Relaxed structures from a DFT study of these cases:
- tricarbonyl(trimethylenemethane)ruthenium adsorbed on a full inhibitor layer of butanethiol (bound by BuSH → C4H9S* + ½ H2; 5.9 per nm²) on bare Mo(110)
- the reaction Ru(tmm)(CO)3 → Ru(tmm)(CO)2* + CO* (Ru(tmm)(CO)3 = tricarbonyl(trimethylenemethane)ruthenium) at a full inhibitor layer of butanethiol (bound by BuSH → C4H9S* + ½ H2; 5.9 per nm²) on bare Mo(110)
- the reaction [C4H9S]* + Ru(tmm)(CO)3 → [C4H9S]Ru(tmm)(CO)2* + CO (Ru(tmm)(CO)3 = tricarbonyl(trimethylenemethane)ruthenium) at a full inhibitor layer of butanethiol (bound by BuSH → C4H9S* + ½ H2; 5.9 per nm²) on bare Mo(110)
- the reaction Ru(tmm)(CO)3 → C7H5O3Ru* + H* (by C-H scission; Ru(tmm)(CO)3 = tricarbonyl(trimethylenemethane)ruthenium) at a full inhibitor layer of butanethiol (bound by BuSH → C4H9S* + ½ H2; 5.9 per nm²) on bare Mo(110)
- tricarbonyl(trimethylenemethane)ruthenium adsorbed on a full inhibitor layer of butanethiol (bound by BuSH → C4H9S* + ½ H2; 5.9 per nm²), less one molecule per cell, on bare Mo(110)
- the reaction Ru(tmm)(CO)3 → C7H5O3Ru* + H* (by C-H scission; Ru(tmm)(CO)3 = tricarbonyl(trimethylenemethane)ruthenium) at a full inhibitor layer of butanethiol (bound by BuSH → C4H9S* + ½ H2; 5.9 per nm²), less one molecule per cell, on bare Mo(110)
- the reaction [C4H9S]* + Ru(tmm)(CO)3 → [C4H9S]Ru(tmm)(CO)2* + CO (Ru(tmm)(CO)3 = tricarbonyl(trimethylenemethane)ruthenium) at a full inhibitor layer of butanethiol (bound by BuSH → C4H9S* + ½ H2; 5.9 per nm²), less one molecule per cell, on bare Mo(110)

They can include metastable forms and reference structures, such as a clean host or a free molecule. Learned potentials proposed many of the starting structures, and made any amorphous part.

A slab (C32H72Mo88S8), relaxed in r2SCAN+rVV10 with the first 44 atoms held:
200
Lattice="12.9631 0 0 -6.1003 11.8623 0 0 0 27.5" pbc="T T F"
Mo 6.482 0 6
Mo 9.15 0.539 6
Mo 11.819 1.078 6
Mo 1.525 1.618 6
Mo 4.194 2.157 6
Mo 6.863 2.696 6
Mo 9.532 3.235 6
Mo -0.762 3.774 6
Mo 1.906 4.314 6
Mo 4.575 4.853 6
Mo 7.244 5.392 6
Mo -3.05 5.931 6
Mo -0.381 6.47 6
Mo 2.288 7.01 6
Mo 4.957 7.549 6
Mo 7.625 8.088 6
Mo -2.669 8.627 6
Mo 0 9.166 6
Mo 2.669 9.706 6
Mo 5.338 10.245 6
Mo -4.957 10.784 6
Mo -2.288 11.323 6
Mo 0 0 8.223
Mo 2.669 0.539 8.223
Mo 5.338 1.078 8.223
Mo 8.007 1.618 8.223
Mo 10.676 2.157 8.223
Mo 0.381 2.696 8.223
Mo 3.05 3.235 8.223
Mo 5.719 3.774 8.223
Mo 8.388 4.314 8.223
Mo -1.906 4.853 8.223
Mo 0.763 5.392 8.223
Mo 3.431 5.931 8.223
Mo 6.1 6.47 8.223
Mo 8.769 7.01 8.223
Mo -1.525 7.549 8.223
Mo 1.144 8.088 8.223
Mo 3.813 8.627 8.223
Mo 6.482 9.166 8.223
Mo -3.813 9.706 8.223
Mo -1.144 10.245 8.223
Mo 1.525 10.784 8.223
Mo 4.194 11.323 8.223
Mo 11.792 1.095 10.411
Mo -0.755 3.757 10.435
Mo 1.896 4.336 10.436
Mo 4.548 4.867 10.43
Mo 7.269 5.37 10.417
Mo 2.311 7 10.424
Mo 7.61 8.089 10.444
Mo -0.003 9.167 10.447
Mo 5.358 10.224 10.434
Mo -4.962 10.777 10.446
Mo -2.306 11.347 10.425
Mo 6.495 0.012 10.499
Mo 9.139 0.515 10.451
Mo 1.542 1.623 10.467
Mo 4.188 2.155 10.482
Mo 6.859 2.701 10.456
Mo 9.537 3.228 10.507
Mo -3.038 5.951 10.455
Mo -0.394 6.461 10.501
Mo 4.972 7.557 10.45
Mo -2.66 8.623 10.457
Mo 2.653 9.715 10.456
Mo 6.832 11.85 12.545
Mo 5.272 1.054 12.625
Mo 10.678 2.152 12.61
Mo 0.399 2.711 12.578
Mo 5.751 3.8 12.593
Mo 8.413 4.363 12.617
Mo 0.838 5.409 12.594
Mo 3.435 5.886 12.616
Mo 6.112 6.466 12.569
Mo 8.77 7.007 12.593
Mo 1.201 8.033 12.593
Mo 3.816 8.628 12.576
Mo -3.79 9.689 12.553
Mo -1.172 10.276 12.564
Mo 4.191 11.334 12.581
Mo 2.61 0.505 12.724
Mo 3.078 3.253 12.664
Mo 7.979 1.603 12.784
Mo -1.893 4.862 12.76
Mo -1.453 7.594 12.777
Mo 6.504 9.185 12.759
Mo 1.48 10.73 12.77
S -0.003 9.166 14.333
S 7.193 3.255 14.411
S -2.749 6.38 14.427
S 5.196 7.705 14.379
S -5.179 10.696 14.41
S 8.929 0.016 14.463
S 3.648 1.814 14.52
S -1.06 3.275 14.456
H 10.943 1.548 15.825
H 1.651 2.033 15.805
H 5.919 10.702 15.859
C 11.047 2.625 15.977
H 10.048 3.069 15.957
H 5.559 3.69 16.039
C 6.933 11.066 16.037
H 0.045 0.296 16.059
C 2.674 1.802 16.114
C 6.551 3.251 16.142
C -2.426 6.148 16.23
H 5.387 6.228 16.233
C 5.534 7.31 16.168
C -0.112 9.205 16.184
H 2.718 10.278 16.226
H -0.631 11.288 16.227
C 2.995 11.334 16.232
H -1.336 6.149 16.33
H 6.598 7.525 16.301
H -2.004 10.217 16.314
H 6.431 2.198 16.408
H 4.068 11.396 16.428
H 2.717 0.781 16.502
H 10.168 5.149 16.47
H -0.503 8.23 16.483
H 0.916 9.286 16.546
H 3.255 3.798 16.635
C -0.976 10.348 16.676
H 7.538 5.037 16.804
H -2.832 8.196 16.763
H 3.61 7.848 16.945
H 8.781 7.106 16.989
H 7.257 0.221 17.068
C 3.209 2.811 17.113
C -3.094 7.188 17.101
H 4.809 9.127 17.062
H 8.613 1.333 17.174
H -0.212 2.361 17.231
C -1.136 2.946 17.235
H -0.829 3.998 17.226
C 7.377 4.01 17.153
C 4.666 8.046 17.165
C 8.332 0.277 17.259
H 8.367 3.554 17.259
H 7.419 9.421 17.348
C 7.523 10.511 17.315
H 4.235 2.545 17.382
H -4.366 10.721 17.359
H 1.387 3.309 18.132
C -0.937 10.428 18.2
H 0.077 0.382 18.43
H 4.739 0.683 18.388
C 2.367 2.9 18.382
H 5.674 4.48 18.363
H 5.735 10.978 18.405
H 10.739 1.607 18.518
C 11.043 2.658 18.51
H 10.117 3.245 18.498
C 6.657 4.017 18.499
H 0.105 10.509 18.523
C 6.812 11.158 18.506
H -2.788 11.522 18.497
C -2.708 7.001 18.566
C 4.993 7.618 18.594
H -1.302 9.485 18.618
H 4.879 6.532 18.675
H -1.627 7.147 18.674
C 2.538 11.642 18.671
H 2.191 1.89 18.775
H 6.461 2.983 18.805
H 6.052 7.824 18.793
H 2.217 10.599 18.765
C -1.733 11.591 18.771
H 3.624 11.628 18.815
H -2.903 5.963 18.859
H 3.203 4.772 19.087
H -3.292 8.988 19.211
H 7.616 5.779 19.301
H 8.427 7.771 19.43
C 3.011 3.762 19.46
C -3.46 7.946 19.49
H 3.071 8.088 19.478
H 6.91 0.661 19.644
C 7.419 4.746 19.593
C 4.13 8.303 19.644
H 4.258 9.387 19.611
H 8.363 1.659 19.71
C 7.996 0.63 19.757
H -0.237 2.36 19.849
C -1.135 2.978 19.776
H 3.966 3.341 19.784
H -0.815 4.024 19.782
H 8.382 4.269 19.794
C 7.275 10.689 19.877
H -1.675 11.621 19.862
H 7.099 9.62 20.014
H -4.621 10.869 20.02
H 2.367 3.851 20.338
H 6.855 4.766 20.529
H -3.16 7.824 20.533
H 11.229 2.805 20.672
H 4.385 7.967 20.651
H 6.739 11.217 20.669
H 8.217 0.241 20.753

A slab (C32H72Mo88S8), relaxed in r2SCAN+rVV10 with the first 44 atoms held:
200
Lattice="12.9631 0 0 -6.1003 11.8623 0 0 0 27.5" pbc="T T F"
Mo 6.482 0 6
Mo 9.15 0.539 6
Mo 11.819 1.078 6
Mo 1.525 1.618 6
Mo 4.194 2.157 6
Mo 6.863 2.696 6
Mo 9.532 3.235 6
Mo -0.762 3.774 6
Mo 1.906 4.314 6
Mo 4.575 4.853 6
Mo 7.244 5.392 6
Mo -3.05 5.931 6
Mo -0.381 6.47 6
Mo 2.288 7.01 6
Mo 4.957 7.549 6
Mo 7.625 8.088 6
Mo -2.669 8.627 6
Mo 0 9.166 6
Mo 2.669 9.706 6
Mo 5.338 10.245 6
Mo -4.957 10.784 6
Mo -2.288 11.323 6
Mo 0 0 8.223
Mo 2.669 0.539 8.223
Mo 5.338 1.078 8.223
Mo 8.007 1.618 8.223
Mo 10.676 2.157 8.223
Mo 0.381 2.696 8.223
Mo 3.05 3.235 8.223
Mo 5.719 3.774 8.223
Mo 8.388 4.314 8.223
Mo -1.906 4.853 8.223
Mo 0.763 5.392 8.223
Mo 3.431 5.931 8.223
Mo 6.1 6.47 8.223
Mo 8.769 7.01 8.223
Mo -1.525 7.549 8.223
Mo 1.144 8.088 8.223
Mo 3.813 8.627 8.223
Mo 6.482 9.166 8.223
Mo -3.813 9.706 8.223
Mo -1.144 10.245 8.223
Mo 1.525 10.784 8.223
Mo 4.194 11.323 8.223
Mo 11.811 1.1 10.415
Mo 4.553 4.877 10.442
Mo 7.257 5.365 10.441
Mo 7.599 8.104 10.436
Mo -2.657 8.603 10.425
Mo 2.688 9.7 10.397
Mo -4.957 10.782 10.448
Mo 0.389 11.855 10.433
Mo 9.14 0.54 10.464
Mo 1.539 1.61 10.469
Mo 4.178 2.17 10.462
Mo 6.835 2.702 10.48
Mo 9.535 3.232 10.461
Mo -0.737 3.77 10.45
Mo 1.9 4.335 10.45
Mo 9.91 5.915 10.451
Mo -0.391 6.472 10.459
Mo 2.281 7.021 10.469
Mo 4.976 7.559 10.459
Mo 0 9.153 10.459
Mo 5.335 10.241 10.466
Mo -2.274 11.333 10.507
Mo 1.511 10.735 12.55
Mo -0.019 0.039 12.552
Mo 8.059 1.618 12.628
Mo 10.724 2.19 12.603
Mo 3.135 3.266 12.58
Mo -1.957 4.825 12.599
Mo 3.425 5.909 12.64
Mo 6.087 6.492 12.585
Mo 8.744 7.012 12.573
Mo 1.134 8.042 12.595
Mo 3.779 8.658 12.6
Mo -3.786 9.663 12.599
Mo 4.165 11.324 12.616
Mo 2.606 0.482 12.732
Mo 5.397 1.036 12.736
Mo 0.343 2.719 12.651
Mo 5.779 3.809 12.683
Mo 8.36 4.325 12.707
Mo 0.825 5.411 12.654
Mo -1.505 7.535 12.654
Mo -1.201 10.116 12.665
Mo 6.487 9.203 12.759
S -5.054 10.737 14.338
S 3.774 1.808 14.372
S -2.834 6.272 14.402
S 5.197 7.826 14.403
S 0.091 11.288 14.366
S 9.601 1.034 14.458
S 7.108 3.587 14.728
S 0.327 4.144 14.7
H 2.655 4.102 15.406
H 7.329 5.844 15.552
H 10.194 3.014 15.675
H 1.978 6.467 15.733
H 12.139 1.45 15.899
C 1.717 4.339 15.916
H 2.238 10.355 15.945
C 10.071 1.975 15.991
C 6.896 4.935 15.977
H -1.956 7.788 16.039
H 7.065 0.695 16.146
H 5.818 5.079 16.082
C -2.566 6.888 16.147
H 6.807 8.277 16.08
C 0.493 11.569 16.138
C 3.584 1.536 16.181
C 5.746 8.025 16.166
C -5.06 10.983 16.175
H 1.167 0.196 16.295
H 3.751 0.468 16.327
H 2.531 1.75 16.376
H -3.037 10.286 16.359
H -1.061 5.429 16.541
C 1.758 5.733 16.52
H -3.562 7.177 16.491
H 6.899 10.727 16.509
C 11.327 1.434 16.636
H 5.673 7.033 16.607
H 5.006 10.017 16.56
H 9.205 1.913 16.658
H 1.534 3.602 16.706
H 0.896 9.547 16.745
C 1.429 10.504 16.669
H -0.448 11.611 16.687
H 5.53 2.178 16.826
H 11.175 0.388 16.927
H 4.316 3.44 16.856
H 0.771 5.995 16.908
H -4.235 9.139 16.903
C -3.988 10.205 16.902
C 4.994 9.022 17.018
C 4.482 2.378 17.064
H 8.607 4.336 17.104
C -1.922 5.863 17.054
H 3.943 8.728 17.08
H 10.351 5.033 17.226
H 3.785 5.949 17.232
C 7.549 4.543 17.287
H -1.086 3.3 17.508
H 7.119 3.601 17.642
C 2.778 5.849 17.656
C 11.705 2.276 17.85
H 0.846 1.773 17.922
H 2.566 11.841 17.904
H 7.827 6.553 18.015
H 2.282 7.931 18.019
C 2.015 10.9 18.021
H 2.787 4.92 18.24
H -0.811 7.295 18.212
H 6.72 9.223 18.266
H 2.756 10.153 18.301
C -3.821 10.706 18.334
H -3.609 11.778 18.308
C 7.415 5.602 18.376
C -1.505 6.464 18.393
C 5.65 9.031 18.404
C 4.199 2.088 18.537
H 10.854 2.319 18.542
H -1.785 9.995 18.521
C -0.024 1.776 18.584
H 6.352 5.79 18.569
C 2.471 7.017 18.587
H 4.301 1.012 18.717
H 3.151 2.333 18.754
H 5.592 8.02 18.821
H -0.157 0.755 18.949
H 0.024 4.998 18.879
H -2.382 6.903 18.88
H -4.77 10.609 18.874
H 0.247 11.8 18.928
H 4.992 11.024 18.983
C -2.721 9.974 19.085
C 0.995 11.033 19.143
H 1.573 6.814 19.175
H -2.986 8.926 19.238
H 5.063 3.919 19.323
C -0.864 5.449 19.33
H 3.289 7.214 19.283
H 0.466 10.089 19.299
H 0.216 2.41 19.441
H 6.151 2.529 19.362
C 5.092 10.025 19.414
C 5.112 2.84 19.493
H 9.168 4.995 19.493
H -1.555 4.636 19.564
C 8.109 5.199 19.67
H 4.109 9.723 19.777
H 7.665 4.292 20.087
H -2.533 10.418 20.065
H 1.476 11.304 20.086
H -0.564 5.912 20.273
H 5.752 10.1 20.282
H 8.043 5.983 20.427
H 4.84 2.65 20.534

A slab (C39H78Mo88O3RuS8), relaxed in r2SCAN+rVV10 with the first 44 atoms held:
217
Lattice="12.9631 0 0 -6.1003 11.8623 0 0 0 32.5" pbc="T T F"
Mo 6.482 0 6
Mo 9.15 0.539 6
Mo 11.819 1.078 6
Mo 1.525 1.618 6
Mo 4.194 2.157 6
Mo 6.863 2.696 6
Mo 9.532 3.235 6
Mo -0.762 3.774 6
Mo 1.906 4.314 6
Mo 4.575 4.853 6
Mo 7.244 5.392 6
Mo -3.05 5.931 6
Mo -0.381 6.47 6
Mo 2.288 7.01 6
Mo 4.957 7.549 6
Mo 7.625 8.088 6
Mo -2.669 8.627 6
Mo 0 9.166 6
Mo 2.669 9.706 6
Mo 5.338 10.245 6
Mo -4.957 10.784 6
Mo -2.288 11.323 6
Mo 0 0 8.223
Mo 2.669 0.539 8.223
Mo 5.338 1.078 8.223
Mo 8.007 1.618 8.223
Mo 10.676 2.157 8.223
Mo 0.381 2.696 8.223
Mo 3.05 3.235 8.223
Mo 5.719 3.774 8.223
Mo 8.388 4.314 8.223
Mo -1.906 4.853 8.223
Mo 0.763 5.392 8.223
Mo 3.431 5.931 8.223
Mo 6.1 6.47 8.223
Mo 8.769 7.01 8.223
Mo -1.525 7.549 8.223
Mo 1.144 8.088 8.223
Mo 3.813 8.627 8.223
Mo 6.482 9.166 8.223
Mo -3.813 9.706 8.223
Mo -1.144 10.245 8.223
Mo 1.525 10.784 8.223
Mo 4.194 11.323 8.223
Mo 6.443 0.028 10.394
Mo 11.787 1.095 10.385
Mo 1.528 1.608 10.434
Mo -0.741 3.782 10.411
Mo 4.58 4.849 10.43
Mo -3.041 5.913 10.445
Mo 4.998 7.544 10.441
Mo 7.605 8.102 10.415
Mo -2.629 8.616 10.443
Mo 0.019 9.17 10.425
Mo -4.967 10.775 10.445
Mo -2.304 11.359 10.448
Mo 9.138 0.537 10.511
Mo 4.166 2.172 10.46
Mo 6.847 2.689 10.521
Mo 9.503 3.226 10.483
Mo 1.89 4.333 10.457
Mo 7.256 5.354 10.463
Mo -0.358 6.484 10.506
Mo 2.321 7.003 10.461
Mo 2.668 9.704 10.451
Mo 5.314 10.227 10.507
Mo 12.904 0.06 12.518
Mo 10.739 2.221 12.545
Mo 8.774 7.009 12.522
Mo 1.389 10.853 12.526
Mo 0.329 2.701 12.599
Mo 3.092 3.229 12.574
Mo -1.922 4.864 12.586
Mo 3.425 5.891 12.565
Mo 6.077 6.486 12.577
Mo -3.778 9.643 12.557
Mo -1.17 10.192 12.628
Mo 2.601 0.499 12.704
Mo 5.728 3.786 12.663
Mo 0.77 5.34 12.716
Mo -1.492 7.521 12.668
Mo 1.266 8.028 12.702
Mo 4.021 8.547 12.715
Mo 4.195 11.329 12.732
Mo 5.343 1.03 12.763
Mo 8.028 1.577 12.836
Mo 8.35 4.345 12.811
Mo 6.637 9.227 12.78
C 2.259 9.514 13.802
C -2.025 9.509 14.299
O 3.436 9.96 14.262
S -5.023 10.899 14.313
S 3.725 1.778 14.401
S 9.718 5.874 14.394
C 1.841 6.623 14.445
S 9.834 1.281 14.508
S 5.538 7.875 14.494
S 6.747 0.133 14.609
H 1.403 5.613 14.634
S 6.942 3.605 14.734
S -0.039 3.852 14.714
H 2.925 6.496 14.679
H -0.783 6.771 15.045
Ru 0.41 9.427 15.005
O -2.724 9.226 15.233
C 1.204 7.463 15.487
H 2.142 3.314 15.599
H 10.445 3.268 15.691
H 6.91 5.78 15.714
C -0.204 7.438 15.678
C 10.129 2.285 16.04
C 3.605 1.212 16.149
C 1.214 3.59 16.095
C 6.545 4.819 16.066
H 5.453 4.864 16.105
H -3.042 7.483 16.083
H 2.918 8.617 16.103
H 6.465 11.011 16.147
C -5.42 11.167 16.105
H 4.093 0.236 16.159
C 9.614 6.442 16.17
H 0.856 0.37 16.264
H 2.542 1.062 16.328
H 7.253 1.739 16.271
C 5.342 7.751 16.341
C 1.874 8.432 16.299
C 7.054 0.672 16.365
H 12.107 1.596 16.409
H 8.551 6.432 16.408
H 4.537 7.016 16.449
H 9.158 2.372 16.528
H 9.078 0.003 16.584
H 0.829 2.715 16.628
C -0.458 9.921 16.577
H 2.304 5.327 16.746
H 6.261 7.283 16.685
H -0.59 7.55 16.685
H 4.343 9.654 16.732
H -1.516 5.544 16.846
H 6.093 0.531 16.856
H 8.07 9.25 16.908
H -3.582 10.391 16.911
C 11.161 1.662 16.951
H 5.233 2.346 16.962
H 0.588 5.454 17.01
H 3.69 3.145 17.09
C 1.425 4.754 17.063
C -4.654 10.306 17.085
C 2.042 11.822 17.14
H 10.881 0.634 17.208
C 4.179 2.169 17.169
C -2.526 5.727 17.218
C 5.065 8.975 17.194
H 1.804 10.762 17.235
H 8.222 4.262 17.271
H 1.578 8.509 17.342
H 5.987 9.535 17.326
C 7.144 4.392 17.393
H 10.022 4.746 17.452
O -0.932 10.071 17.625
H 6.756 3.407 17.667
H -1.177 3.443 17.968
C 11.336 2.481 18.227
H -2.101 7.579 18.233
H 7.255 6.348 18.297
H 3.653 7.924 18.421
C 8.28 0.588 18.538
H 8.109 1.67 18.478
C 1.614 4.343 18.523
C -2.48 6.582 18.486
C -4.957 10.69 18.531
H 4.362 0.568 18.596
C 3.994 1.599 18.574
H 10.348 2.711 18.645
H 2.249 3.459 18.588
C 6.882 5.35 18.551
C 4.572 8.499 18.563
H 5.8 5.459 18.695
H 6.93 10.832 18.67
H -4.501 11.663 18.737
H 2.922 1.53 18.791
H 9.462 6.742 18.847
H 9.311 0.478 18.886
H 0.217 1.565 18.903
H 0.651 4.048 18.947
H 3.243 5.682 19.008
H 5.307 7.802 18.981
H 3.605 10.341 19.133
H 6.295 0.047 19.253
C -0.785 1.78 19.281
H -0.593 5.868 19.268
H 1.653 6.39 19.257
C 2.228 5.464 19.351
H 8.04 8.693 19.367
H -3.36 9.513 19.4
H 5.769 2.415 19.491
C 4.319 9.629 19.547
C -4.436 9.661 19.523
H 11.725 0.829 19.575
C 4.689 2.424 19.646
H 4.359 3.466 19.622
C -1.63 5.976 19.592
C 1.236 11.838 19.567
H 8.615 4.748 19.703
H 1.453 10.777 19.708
C 7.54 4.885 19.844
H 5.237 10.172 19.779
H -1.989 4.983 19.876
H -0.677 2.392 20.179
H 7.129 3.931 20.178
H 2.279 5.206 20.411
H 7.43 0.47 20.537
H -1.636 6.603 20.486
H 3.91 9.253 20.487
H 4.496 2.031 20.646
H 7.4 5.608 20.65
H -4.623 9.966 20.555

A slab (C38H78Mo88O2RuS8), relaxed in r2SCAN+rVV10 with the first 44 atoms held:
215
Lattice="12.9631 0 0 -6.1003 11.8623 0 0 0 32.5" pbc="T T F"
Mo 6.482 0 6
Mo 9.15 0.539 6
Mo 11.819 1.078 6
Mo 1.525 1.618 6
Mo 4.194 2.157 6
Mo 6.863 2.696 6
Mo 9.532 3.235 6
Mo -0.762 3.774 6
Mo 1.906 4.314 6
Mo 4.575 4.853 6
Mo 7.244 5.392 6
Mo -3.05 5.931 6
Mo -0.381 6.47 6
Mo 2.288 7.01 6
Mo 4.957 7.549 6
Mo 7.625 8.088 6
Mo -2.669 8.627 6
Mo 0 9.166 6
Mo 2.669 9.706 6
Mo 5.338 10.245 6
Mo -4.957 10.784 6
Mo -2.288 11.323 6
Mo 0 0 8.223
Mo 2.669 0.539 8.223
Mo 5.338 1.078 8.223
Mo 8.007 1.618 8.223
Mo 10.676 2.157 8.223
Mo 0.381 2.696 8.223
Mo 3.05 3.235 8.223
Mo 5.719 3.774 8.223
Mo 8.388 4.314 8.223
Mo -1.906 4.853 8.223
Mo 0.763 5.392 8.223
Mo 3.431 5.931 8.223
Mo 6.1 6.47 8.223
Mo 8.769 7.01 8.223
Mo -1.525 7.549 8.223
Mo 1.144 8.088 8.223
Mo 3.813 8.627 8.223
Mo 6.482 9.166 8.223
Mo -3.813 9.706 8.223
Mo -1.144 10.245 8.223
Mo 1.525 10.784 8.223
Mo 4.194 11.323 8.223
Mo 6.441 0.041 10.393
Mo 11.777 1.098 10.414
Mo 1.539 1.606 10.416
Mo 4.167 2.173 10.439
Mo -0.765 3.789 10.432
Mo 1.885 4.345 10.422
Mo 4.579 4.848 10.428
Mo 7.26 5.349 10.444
Mo -3.058 5.945 10.405
Mo 4.999 7.537 10.429
Mo 7.6 8.102 10.415
Mo 2.66 9.699 10.435
Mo -4.966 10.779 10.434
Mo -2.306 11.355 10.445
Mo 9.164 0.548 10.539
Mo 6.852 2.689 10.523
Mo 9.512 3.205 10.537
Mo -0.358 6.492 10.506
Mo 2.312 7.009 10.461
Mo -2.644 8.613 10.451
Mo -0.021 9.175 10.455
Mo 5.319 10.225 10.505
Mo 12.939 0.011 12.525
Mo 0.424 2.66 12.52
Mo 8.789 6.985 12.53
Mo -3.761 9.694 12.542
Mo 1.375 10.828 12.476
Mo 3.09 3.235 12.555
Mo -1.906 4.881 12.552
Mo 3.426 5.872 12.551
Mo 6.1 6.475 12.556
Mo -1.206 10.192 12.603
Mo 2.614 0.5 12.733
Mo 5.305 1.01 12.748
Mo 10.785 2.228 12.729
Mo 5.75 3.763 12.662
Mo 8.396 4.379 12.721
Mo 0.772 5.355 12.72
Mo -1.547 7.557 12.75
Mo 1.249 7.926 12.684
Mo 4.005 8.533 12.687
Mo 4.2 11.288 12.725
Mo 6.632 9.212 12.778
Mo 8.03 1.516 12.928
C 2.229 9.474 13.758
O 3.411 9.902 14.234
S -0.65 3.807 14.334
S 3.674 1.925 14.431
S -5.007 10.88 14.377
S 5.497 7.808 14.467
S 6.643 0.119 14.587
S 9.791 1.105 14.576
S -3.205 6.335 14.603
C 1.772 6.604 14.576
S 7.094 3.578 14.657
H 1.378 5.592 14.809
H 2.856 6.523 14.781
Ru 0.313 9.424 14.77
H -0.833 6.74 15.141
C 1.128 7.538 15.553
C -1.276 9.969 15.556
H 7.261 5.704 15.744
C -0.281 7.5 15.68
H -3.291 8.406 15.832
H 0.384 0.629 15.96
H 1.949 2.032 16.031
C 6.783 4.772 16.041
H 5.7 4.911 16.036
H 8.185 7.498 16.046
H 6.202 11.069 15.962
C -5.721 11.4 16.025
H 9.834 2.947 16.084
C -3.688 7.419 16.062
C 3.016 1.83 16.156
C 9.579 1.899 16.234
C -0.834 3.891 16.19
H 2.776 8.779 16.218
O -2.173 10.381 16.178
C 6.279 0.665 16.335
H 6.503 1.732 16.32
H -1.77 4.438 16.336
H 4.28 6.981 16.318
C 5.18 7.604 16.291
C 1.73 8.561 16.338
H 5.206 0.531 16.43
H 8.507 1.859 16.406
H 3.142 0.793 16.467
H -0.968 2.854 16.487
H 0.432 5.559 16.642
H -0.704 7.791 16.634
H 6.007 7.004 16.662
H 4.379 9.583 16.674
H 3.484 3.826 16.823
H 1.229 4.009 16.811
C 0.284 4.535 16.975
C 3.654 2.79 17.141
H 11.404 1.277 17.225
H 4.737 2.645 17.154
C 5.004 8.832 17.163
H 0.754 10.694 17.239
H -3.963 11.132 17.239
H 8.092 0.051 17.302
H -2.1 6.631 17.27
H 1.312 8.738 17.325
H 5.975 9.298 17.339
H 7.884 9.805 17.31
C -5.025 10.897 17.268
C 10.324 1.275 17.394
H 8.358 4.144 17.356
C 7.273 4.275 17.385
C -3.157 6.883 17.379
C 0.918 11.761 17.405
H 10.051 0.218 17.498
H 6.857 3.283 17.596
H 9.308 5.944 17.637
H -2.908 8.851 18.205
H 7.277 6.213 18.334
H 3.501 7.793 18.294
H 0.605 0.739 18.475
C 3.096 2.56 18.547
H 10.256 3.095 18.527
C -0.052 4.579 18.467
C 6.897 5.205 18.535
C -3.309 7.883 18.523
C 4.39 8.401 18.5
H 6.24 11.358 18.512
C -5.641 11.515 18.518
H -1.636 11.621 18.465
H 2.045 2.862 18.576
H -1.08 4.94 18.591
H 5.807 5.296 18.58
C 9.985 2.042 18.673
H 8.589 8.049 18.722
C 6.551 0.269 18.817
H 3.105 1.487 18.762
H 8.898 2.031 18.81
H 6.438 1.357 18.902
H -0.035 3.567 18.89
H 0.808 6.523 18.859
H 3.292 10.225 18.886
H 5.097 7.746 19.023
H 1.935 5.194 19.084
C 0.897 5.497 19.227
H -0.708 10.355 19.249
C -0.852 11.438 19.202
H 3.927 4.364 19.434
C 4.002 9.566 19.396
H 1.231 11.855 19.534
C 3.881 3.29 19.627
H -1.533 7.323 19.63
H 4.908 2.922 19.67
H 4.873 10.162 19.673
H 11.75 1.555 19.843
H 8.53 4.637 19.84
C -2.608 7.432 19.798
C -5.048 10.966 19.808
H -3.96 11.08 19.821
C 10.662 1.516 19.931
C 7.44 4.713 19.87
H 7.699 9.9 19.914
H 10.382 0.479 20.126
H 7.053 3.72 20.111
H -2.988 6.467 20.142
H -1.217 11.773 20.176
H 0.69 5.5 20.299
H 3.53 9.219 20.318
H 3.432 3.149 20.612
H -2.747 8.153 20.606
H 7.172 5.385 20.688
H -5.452 11.477 20.684
H 10.377 2.109 20.803
